Relaxed surfaces of MnFe14Co (Cmmm)

Miller indices refer to the conventional cell with roughly a = 5.7 Å, b = 8.0 Å, c = 8.0 Å. A slab's termination, or an adsorbate's site, needn't be the most stable one. Unless it was free, the lattice is the bulk crystal's, which may come from another functional.

A (201) slab (4 Co, 56 Fe and 4 Mn atoms, net moment 177.8 μB), relaxed in r2SCAN with the first 24 atoms held:
64
Lattice="8.1293 0 0 4.0647 8.6037 0 0 0 24.5064" pbc="T T F"
Fe 4.065 1.455 10.496
Fe 6.143 5.734 10.538
Fe 10.116 5.734 10.538
Fe 8.129 1.424 10.584
Fe 2.032 3.336 11.215
Fe 6.097 3.336 11.215
Co 4.065 7.637 11.215
Mn 8.129 7.637 11.215
Fe 4.065 5.248 11.846
Fe 2.078 0.937 11.892
Fe 6.051 0.937 11.892
Fe 8.129 5.217 11.933
Fe 4.065 2.853 12.573
Fe 8.129 2.853 12.573
Fe 6.097 7.154 12.573
Fe 10.162 7.154 12.573
Fe 8.129 0.488 13.213
Fe 4.065 0.457 13.301
Fe 6.051 4.768 13.254
Fe 10.208 4.768 13.254
Fe 2.032 2.369 13.931
Fe 6.097 2.369 13.931
Mn 4.065 6.671 13.931
Co 8.129 6.671 13.931
Fe 2.286 0.682 7.204
Fe 5.843 0.682 7.204
Fe 4.065 5.008 7.218
Fe 8.129 4.981 7.219
Fe 8.129 2.566 7.805
Fe 4.065 2.488 7.896
Fe 6.064 6.747 7.863
Fe 10.195 6.747 7.863
Mn 0 0.001 8.246
Fe 2.036 4.297 8.44
Fe 6.093 4.297 8.44
Co 4.065 0.031 8.565
Fe 8.129 6.24 9.145
Fe 1.983 1.912 9.178
Fe 6.146 1.912 9.178
Fe 4.065 6.222 9.237
Fe 6.045 8.128 9.847
Fe 10.214 8.128 9.847
Fe 4.065 3.827 9.853
Fe 8.129 3.83 9.852
Fe 4.065 4.253 14.644
Fe 8.129 4.296 14.617
Fe 6.064 8.568 14.61
Fe 10.195 8.568 14.61
Fe 8.129 1.877 15.234
Fe 4.065 1.893 15.288
Fe 6.145 6.171 15.305
Fe 10.114 6.171 15.305
Fe 1.977 3.786 16.02
Fe 6.152 3.786 16.02
Fe 8.129 8.092 15.996
Fe 4.065 8.173 16.076
Co 4.065 5.692 16.482
Fe 2.049 1.349 16.61
Fe 6.08 1.349 16.61
Mn 8.129 5.606 16.884
Fe 4.065 3.292 17.18
Fe 6.104 7.517 17.238
Fe 10.155 7.517 17.238
Fe 8.129 2.936 17.279

A (221) slab (5 Co, 70 Fe and 5 Mn atoms, net moment 220 μB), relaxed in r2SCAN with the first 32 atoms held:
80
Lattice="4.9835 0 0 1.6471 16.8809 0 0 0 25.0485" pbc="T T F"
Fe 0.824 4.548 10.528
Fe 3.315 4.548 10.528
Fe 1.647 12.988 10.528
Fe 4.139 12.988 10.528
Fe 1.62 2.26 11.116
Fe 4.122 2.298 11.06
Fe 2.508 10.717 11.133
Fe 5.01 10.716 11.065
Mn 0 0 11.657
Fe 2.492 0 11.657
Fe 0.824 8.44 11.657
Co 3.315 8.44 11.657
Fe 1.62 6.165 12.249
Fe 4.122 6.164 12.182
Fe 5.01 14.621 12.198
Fe 2.508 14.583 12.254
Fe 2.492 3.893 12.786
Fe 4.983 3.893 12.786
Fe 3.315 12.333 12.786
Fe 5.807 12.333 12.786
Fe 3.363 1.62 13.324
Fe 4.122 10.083 13.318
Fe 0.861 1.621 13.391
Fe 1.62 10.045 13.375
Fe 2.492 7.785 13.916
Mn 4.983 7.785 13.916
Co 3.315 16.226 13.916
Fe 5.807 16.226 13.916
Fe 4.122 13.949 14.44
Fe 0.861 5.488 14.513
Fe 3.363 5.525 14.457
Fe 1.62 13.951 14.508
Mn 1.397 1.528 6.945
Fe 2.48 9.884 7.126
Fe 3.893 1.296 7.356
Co 4.95 9.685 7.425
Fe 0.731 7.408 7.697
Fe 1.621 15.966 7.729
Fe 3.214 7.542 7.798
Fe 4.105 16.018 7.786
Fe 4.92 13.663 8.249
Fe 1.612 5.149 8.259
Fe 4.106 5.223 8.269
Fe 2.443 13.653 8.279
Fe 2.53 2.92 8.845
Fe 5.032 2.971 8.798
Fe 3.347 11.384 8.845
Fe 5.856 11.453 8.797
Fe 0.817 0.703 9.349
Mn 1.63 9.117 9.336
Fe 4.116 9.086 9.446
Co 3.297 0.662 9.473
Fe 4.986 6.817 9.941
Fe 5.76 15.256 9.913
Fe 2.482 6.799 9.986
Fe 3.26 15.27 9.985
Fe 4.171 3.252 15.024
Fe 4.979 11.667 15.027
Fe 1.686 3.26 15.051
Fe 2.495 11.677 15.052
Fe 2.502 0.978 15.581
Fe 4.981 0.971 15.595
Fe 3.363 9.38 15.576
Fe 5.85 9.401 15.61
Co 1.625 7.122 16.124
Fe 2.487 15.605 16.09
Fe 4.118 7.08 16.221
Mn 4.97 15.512 16.336
Fe 2.524 4.949 16.711
Fe 5.849 13.143 16.708
Fe 3.368 13.339 16.71
Fe 4.992 4.835 16.759
Fe 3.349 2.666 17.229
Fe 4.173 11.007 17.236
Fe 0.859 2.554 17.257
Fe 1.683 10.893 17.277
Fe 1.786 0.279 17.731
Fe 2.623 8.611 17.725
Fe 4.29 0.527 17.804
Fe 5.114 8.744 17.766

A (100) slab (4 Co, 56 Fe and 4 Mn atoms, net moment 178.4 μB), relaxed in r2SCAN with the first 32 atoms held:
64
Lattice="8.1062 0 0 0 8.1293 0 0 0 24.418" pbc="T T F"
Co 0 0 10.023
Fe 4.053 0 10.023
Fe 2.02 2.078 10.023
Fe 6.086 2.078 10.023
Mn 0 4.065 10.023
Fe 4.053 4.065 10.023
Fe 2.02 6.051 10.023
Fe 6.086 6.051 10.023
Fe 2.04 0 11.418
Fe 6.066 0 11.418
Fe 0 2.032 11.465
Fe 4.053 2.032 11.465
Fe 2.04 4.065 11.511
Fe 6.066 4.065 11.511
Fe 0 6.097 11.465
Fe 4.053 6.097 11.465
Mn 0 0 12.907
Fe 4.053 0 12.907
Fe 2.02 1.986 12.907
Fe 6.086 1.986 12.907
Co 0 4.065 12.907
Fe 4.053 4.065 12.907
Fe 2.02 6.143 12.907
Fe 6.086 6.143 12.907
Fe 0 2.032 14.348
Fe 4.053 2.032 14.348
Fe 2.04 4.065 14.302
Fe 6.066 4.065 14.302
Fe 0 6.097 14.348
Fe 4.053 6.097 14.348
Fe 2.04 0 14.395
Fe 6.066 0 14.395
Mn 0 0 6.897
Fe 4.053 0 7.241
Fe 2.059 2.006 7.209
Fe 6.047 2.006 7.209
Fe 4.053 4.065 7.212
Fe 2.059 6.123 7.209
Fe 6.047 6.123 7.209
Co 0 4.065 7.358
Fe 0 1.996 8.531
Fe 2.037 4.065 8.527
Fe 6.069 4.065 8.527
Fe 0 6.133 8.531
Fe 1.997 0 8.587
Fe 6.109 0 8.587
Fe 4.053 2.038 8.579
Fe 4.053 6.091 8.579
Co 0 0 15.769
Fe 4.053 0 15.811
Fe 1.992 2.081 15.824
Fe 6.114 2.081 15.824
Fe 4.053 4.065 15.778
Fe 1.992 6.048 15.824
Fe 6.114 6.048 15.824
Mn 0 4.065 15.912
Fe 2.012 0 17.143
Fe 6.094 0 17.143
Fe 0 1.847 17.213
Fe 4.053 2.036 17.152
Fe 2.201 4.065 17.239
Fe 5.906 4.065 17.239
Fe 4.053 6.093 17.152
Fe 0 6.282 17.213

A (132) slab (5 Co, 70 Fe and 5 Mn atoms, net moment 223.2 μB), relaxed in r2SCAN with the first 28 atoms held:
80
Lattice="9.5156 0 0 0.8847 9.5162 0 0 0 24.7855" pbc="T T F"
Fe 3.895 4.437 10.836
Mn 8.653 4.437 10.836
Fe 4.338 9.195 10.836
Fe 9.095 9.195 10.836
Fe 0.872 0.767 11.322
Fe 5.619 0.83 11.337
Fe 6.084 5.524 11.328
Fe 1.326 5.586 11.351
Fe 3.022 1.898 11.885
Co 7.779 1.898 11.885
Fe 3.464 6.656 11.885
Fe 8.222 6.656 11.885
Fe 0.424 2.965 12.434
Fe 5.171 3.028 12.449
Fe 5.601 7.725 12.42
Fe 0.844 7.787 12.442
Fe 2.59 4.116 12.934
Fe 7.348 4.116 12.934
Fe 3.033 8.874 12.934
Mn 7.79 8.874 12.934
Fe 4.336 0.445 13.427
Fe 9.095 0.507 13.449
Fe 9.525 5.204 13.42
Fe 4.756 5.267 13.435
Fe 1.717 1.577 13.983
Fe 6.474 1.577 13.983
Fe 2.159 6.335 13.983
Co 6.917 6.335 13.983
Fe 8.006 1.513 7.264
Fe 5.54 2.48 7.797
Fe 1.141 7.033 7.774
Fe 5.873 7.222 7.777
Co 0.727 2.506 7.86
Fe 2.985 3.544 8.234
Fe 7.694 3.662 8.264
Fe 3.413 8.303 8.256
Fe 8.128 8.335 8.286
Mn 0.967 9.468 8.516
Fe 0.471 4.737 8.69
Fe 5.175 4.779 8.708
Fe 5.611 9.505 8.704
Fe 2.23 1.126 9.234
Fe 2.67 5.831 9.202
Fe 7.405 5.949 9.194
Fe 6.902 1.079 9.255
Fe 4.317 2.232 9.807
Fe 9.056 2.174 9.782
Fe 4.761 6.982 9.817
Co 9.525 6.979 9.804
Fe 1.702 3.337 10.328
Fe 6.459 3.299 10.328
Fe 2.17 8.057 10.314
Fe 6.915 8.102 10.351
Fe 3.859 2.656 14.518
Fe 8.619 2.703 14.519
Fe 9.082 7.389 14.532
Fe 4.302 7.462 14.547
Fe 1.289 3.805 15.024
Fe 1.729 8.569 15.026
Mn 6.035 3.817 15.074
Fe 6.469 8.541 15.081
Fe 7.781 0.125 15.462
Fe 3.034 0.179 15.547
Fe 8.256 4.945 15.525
Fe 3.474 4.867 15.602
Fe 0.377 1.289 16.117
Co 5.207 1.267 16.088
Fe 0.864 6.003 16.121
Fe 5.609 6.072 16.059
Fe 7.407 2.327 16.627
Fe 2.561 2.386 16.569
Fe 2.984 7.176 16.604
Fe 7.778 7.157 16.659
Fe 9.55 3.576 17.057
Fe 9.982 8.325 17.052
Fe 4.834 3.379 17.186
Mn 5.244 8.336 17.344
Fe 7.035 4.653 17.471
Fe 2.65 9.435 17.514
Fe 7.615 9.493 17.511

A (001) slab (2 Co, 28 Fe and 2 Mn atoms, net moment 86.6 μB), relaxed in r2SCAN with the first 16 atoms held:
32
Lattice="4.9835 0 0 -1.6471 4.7034 0 0 0 28.4796" pbc="T T F"
Mn 0 0 11.193
Fe 2.492 0 11.193
Fe -0.824 2.352 11.193
Co 1.668 2.352 11.193
Fe 3.363 1.149 13.213
Fe 0.861 1.214 13.233
Fe 2.475 3.49 13.233
Fe -0.027 3.554 13.213
Fe 0 0 15.246
Fe 2.492 0 15.246
Fe -0.824 2.352 15.246
Fe 1.668 2.352 15.246
Fe 3.363 1.149 17.279
Fe 0.861 1.214 17.259
Fe 2.475 3.49 17.259
Fe -0.027 3.554 17.279
Fe 0 0 7.16
Fe 2.492 0 7.189
Fe -0.824 2.352 7.189
Fe 1.668 2.352 7.174
Fe 0.857 1.208 9.151
Fe 3.358 1.153 9.179
Fe 2.479 3.495 9.151
Fe -0.021 3.55 9.179
Mn 0 0 19.334
Fe 2.492 0 19.304
Fe -0.824 2.352 19.304
Co 1.668 2.352 19.288
Fe 3.395 1.127 21.269
Fe 0.914 1.289 21.314
Fe 2.422 3.415 21.314
Fe -0.059 3.577 21.269

A (201) slab (4 Co, 56 Fe and 4 Mn atoms, net moment 177.9 μB), relaxed in r2SCAN with the first 24 atoms held:
64
Lattice="8.1293 0 0 4.0647 8.6037 0 0 0 24.5155" pbc="T T F"
Fe 1.986 1.903 10.534
Fe 6.143 1.903 10.534
Fe 8.129 6.214 10.487
Fe 4.065 6.183 10.575
Fe 4.065 3.819 11.215
Fe 8.129 3.819 11.215
Fe 6.097 8.121 11.215
Fe 10.162 8.121 11.215
Fe 8.129 1.424 11.942
Fe 4.065 1.455 11.855
Fe 6.143 5.734 11.896
Fe 10.116 5.734 11.896
Fe 2.032 3.336 12.573
Fe 6.097 3.336 12.573
Co 4.065 7.637 12.573
Mn 8.129 7.637 12.573
Fe 4.065 5.248 13.204
Fe 2.078 0.937 13.25
Fe 6.051 0.937 13.25
Fe 8.129 5.217 13.292
Fe 4.065 2.853 13.931
Fe 8.129 2.853 13.931
Fe 6.097 7.154 13.931
Fe 10.162 7.154 13.931
Mn 4.065 1.294 6.88
Fe 6.116 5.394 7.238
Fe 10.142 5.394 7.238
Co 8.129 1.14 7.35
Fe 4.065 7.118 7.776
Fe 2.025 2.907 7.857
Fe 6.104 2.907 7.857
Fe 8.129 7.252 7.888
Fe 2.111 0.495 8.431
Fe 6.018 0.495 8.431
Fe 4.065 4.725 8.424
Fe 8.129 4.771 8.45
Fe 4.065 2.354 9.193
Fe 8.129 2.452 9.199
Fe 6.055 6.713 9.185
Fe 10.204 6.713 9.185
Mn 8.129 0.016 9.791
Fe 2.035 4.306 9.85
Fe 6.094 4.306 9.85
Co 8.129 8.598 9.865
Fe 8.129 0.465 14.587
Fe 6.06 4.769 14.63
Fe 10.199 4.769 14.63
Fe 4.065 0.464 14.653
Co 8.129 6.68 15.237
Fe 2.031 2.351 15.259
Fe 6.099 2.351 15.259
Mn 4.065 6.646 15.354
Fe 4.065 4.197 16.014
Fe 8.129 4.331 16.02
Fe 6.056 8.572 16.031
Fe 10.202 8.572 16.031
Fe 4.065 1.794 16.605
Fe 8.129 1.888 16.62
Fe 6.238 6.161 16.633
Fe 10.021 6.161 16.633
Fe 2.027 3.595 17.219
Fe 6.103 3.595 17.219
Fe 8.129 7.89 17.233
Fe 4.065 8.129 17.344

A (023) slab (5 Co, 70 Fe and 5 Mn atoms, net moment 223.2 μB), relaxed in r2SCAN with the first 28 atoms held:
80
Lattice="5.7666 0 0 -2.8833 14.6426 0 0 0 25.5312" pbc="T T F"
Fe 2.883 2.849 11.047
Fe 0 2.772 11.098
Fe -1.488 10.128 11.067
Fe 1.488 10.128 11.067
Fe 0 5.629 11.64
Fe 2.883 5.629 11.64
Fe -1.442 12.95 11.64
Fe 1.442 12.95 11.64
Fe 1.488 1.129 12.214
Fe 4.278 1.129 12.214
Fe 2.883 8.408 12.234
Fe 0 8.485 12.183
Fe 1.442 3.936 12.766
Fe 4.325 3.936 12.766
Mn 0 11.258 12.766
Co 2.883 11.258 12.766
Fe 1.395 6.743 13.317
Fe 4.371 6.743 13.317
Fe 0 14.03 13.348
Fe 2.883 14.107 13.297
Fe 0 2.244 13.891
Fe 2.883 2.244 13.891
Fe -1.442 9.565 13.891
Fe 1.442 9.565 13.891
Fe 2.883 5.1 14.433
Fe 0 5.023 14.484
Fe -1.488 12.387 14.465
Fe 1.488 12.387 14.465
Fe 1.345 5.281 7.259
Fe 4.422 5.281 7.259
Fe 0 0.645 7.837
Fe 2.883 0.594 7.768
Fe -1.436 7.955 7.777
Fe 1.436 7.955 7.777
Mn 2.883 3.348 8.017
Co 0 3.462 8.293
Fe -1.423 10.722 8.316
Fe 1.423 10.722 8.316
Fe 2.883 6.201 8.831
Fe -1.385 13.471 8.772
Fe 1.385 13.471 8.772
Fe 0 6.28 8.885
Fe 1.468 1.707 9.382
Fe 4.298 1.707 9.382
Fe 0 9.025 9.395
Fe 2.883 9.02 9.367
Fe 1.421 4.494 9.922
Fe 4.346 4.494 9.922
Fe 2.883 11.854 9.914
Fe 0 11.8 9.967
Fe 1.457 7.337 10.547
Fe 4.31 7.337 10.547
Mn -2.883 14.64 10.48
Co 0 14.625 10.515
Fe 1.446 0.572 15.019
Fe 4.321 0.572 15.019
Mn 2.883 7.83 15.025
Co 0 7.861 14.993
Fe 0 10.724 15.547
Fe 1.458 3.369 15.599
Fe 4.309 3.369 15.599
Fe 2.883 10.671 15.591
Fe 0 13.517 16.138
Fe 2.883 13.523 16.15
Fe 1.412 6.13 16.183
Fe 4.355 6.13 16.183
Fe 0 1.673 16.735
Fe -1.405 8.997 16.697
Fe 1.405 8.997 16.697
Fe 2.883 1.708 16.779
Co 2.883 4.392 17.128
Fe -1.439 11.828 17.281
Fe 1.439 11.828 17.281
Mn 0 4.392 17.516
Fe 2.883 7.314 17.71
Fe -1.433 14.554 17.733
Fe 1.433 14.554 17.733
Fe 0 7.304 17.8
Fe 0 10.061 18.286
Fe 2.883 10.055 18.263

A (023) slab (5 Co, 70 Fe and 5 Mn atoms, net moment 223.4 μB), relaxed in r2SCAN with the first 32 atoms held:
80
Lattice="5.7666 0 0 -2.8833 14.6426 0 0 0 24.9887" pbc="T T F"
Mn 0 0 10.515
Co 2.883 0 10.515
Fe -1.442 7.321 10.515
Fe 1.442 7.321 10.515
Fe 2.883 2.849 11.047
Fe 0 2.772 11.098
Fe -1.488 10.128 11.067
Fe 1.488 10.128 11.067
Fe 0 5.629 11.64
Fe 2.883 5.629 11.64
Fe -1.442 12.95 11.64
Fe 1.442 12.95 11.64
Fe 1.488 1.129 12.214
Fe 4.278 1.129 12.214
Fe 2.883 8.408 12.234
Fe 0 8.485 12.183
Fe 1.442 3.936 12.766
Fe 4.325 3.936 12.766
Mn 0 11.258 12.766
Co 2.883 11.258 12.766
Fe 1.395 6.743 13.317
Fe 4.371 6.743 13.317
Fe 0 14.03 13.348
Fe 2.883 14.107 13.297
Fe 0 2.244 13.891
Fe 2.883 2.244 13.891
Fe -1.442 9.565 13.891
Fe 1.442 9.565 13.891
Fe 2.883 5.1 14.433
Fe 0 5.023 14.484
Fe -1.488 12.387 14.465
Fe 1.488 12.387 14.465
Fe 1.359 5.272 7.245
Fe 4.408 5.272 7.245
Fe 0 12.455 7.238
Fe 2.883 12.472 7.254
Fe 2.883 0.555 7.737
Fe -1.447 7.964 7.75
Fe 1.447 7.964 7.75
Fe 0 0.605 7.807
Mn 2.883 3.323 7.992
Fe -1.442 10.683 8.222
Fe 1.442 10.683 8.222
Co 0 3.461 8.274
Fe 2.883 6.199 8.817
Fe -1.409 13.507 8.824
Fe 1.409 13.507 8.824
Fe 0 6.276 8.857
Fe 1.46 1.707 9.373
Fe 4.306 1.707 9.373
Fe 0 9.022 9.38
Fe 2.883 9.007 9.364
Fe 1.42 4.491 9.906
Fe 4.346 4.491 9.906
Fe 2.883 11.841 9.934
Fe 0 11.786 9.976
Fe 1.444 0.567 15.016
Fe 4.323 0.567 15.016
Co 0 7.883 15.019
Mn 2.883 7.852 15.056
Fe 1.458 3.372 15.591
Fe 4.308 3.372 15.591
Fe 0 10.715 15.563
Fe 2.883 10.656 15.615
Fe 0 13.513 16.135
Fe 1.402 6.139 16.177
Fe 4.364 6.139 16.177
Fe 2.883 13.511 16.151
Fe 0 1.675 16.732
Fe -1.38 9.03 16.75
Fe 1.38 9.03 16.75
Fe 2.883 1.716 16.776
Co 2.883 4.393 17.122
Fe -1.426 11.787 17.197
Fe 1.426 11.787 17.197
Mn 0 4.379 17.506
Fe 2.883 7.252 17.696
Fe -1.431 14.562 17.721
Fe 1.431 14.562 17.721
Fe 0 7.253 17.784
